Relaxed crystal structures

Li2BeC (P63/mmc), relaxed in r2SCAN:
{"group": "P6_3/mmc", "cell": {"a": 3.256, "c": 7.241}, "sites": [["Be", "2b", 0, 0, 0.25], ["Li", "4f", "1/3", "2/3", 0.5888], ["C", "2c", "1/3", "2/3", 0.25]]}

Li2BeC (P4/nmm), relaxed in r2SCAN:
{"group": "P4/nmm", "origin": 2, "cell": {"a": 3.389, "c": 5.15}, "sites": [["Be", "2a", 0.75, 0.25, 0], ["Li", "2b", 0.75, 0.25, 0.5], ["C", "2c", 0.25, 0.25, 0.2048], ["Li", "2c", 0.25, 0.25, 0.7565]]}

Li2BeC (Cmcm), relaxed in r2SCAN:
{"group": "Cmcm", "cell": {"a": 6.801, "b": 5.384, "c": 4.195}, "sites": [["Be", "4a", 0, 0, 0], ["C", "4c", 0, 0.2377, 0.25], ["Li", "8g", 0.1666, 0.6242, 0.25]]}

Li5BC2 (R-3m), relaxed in r2SCAN:
{"group": "R-3m", "cell": {"a": 3.786, "c": 17.322}, "sites": [["Li", "3a", 0, 0, 0], ["Li", "6c", 0, 0, 0.1291], ["Li", "6c", 0, 0, 0.2863], ["B", "3b", 0, 0, 0.5], ["C", "6c", 0, 0, 0.4157]]}

Li5BC2 (C2/m), relaxed in r2SCAN:
{"group": "C2/m", "cell": {"a": 6.92, "b": 3.817, "c": 6.84, "beta": 99.87}, "sites": [["Li", "2a", 0, 0, 0], ["Li", "4i", 0.3122, 0, 0.652], ["Li", "4i", 0.3544, 0, 0.2531], ["B", "2c", 0, 0, 0.5], ["C", "4i", 0.0348, 0, 0.2968]]}

Li2C (C2/m), relaxed in r2SCAN:
{"group": "C2/m", "cell": {"a": 7.354, "b": 3.447, "c": 5.245, "beta": 116.95}, "sites": [["C", "4i", 0.0809, 0, 0.1311], ["Li", "4i", 0.4022, 0, 0.1346], ["Li", "4i", 0.7991, 0, 0.4089]]}

Li3N (P-3c1), relaxed in r2SCAN:
{"group": "P-3c1", "cell": {"a": 6.109, "c": 6.264}, "sites": [["Li", "2a", 0, 0, 0.25], ["Li", "4d", "1/3", "2/3", 0.2715], ["Li", "12g", 0.3205, -0.0275, 0.5776], ["N", "6f", 0.335, 0, 0.25]]}
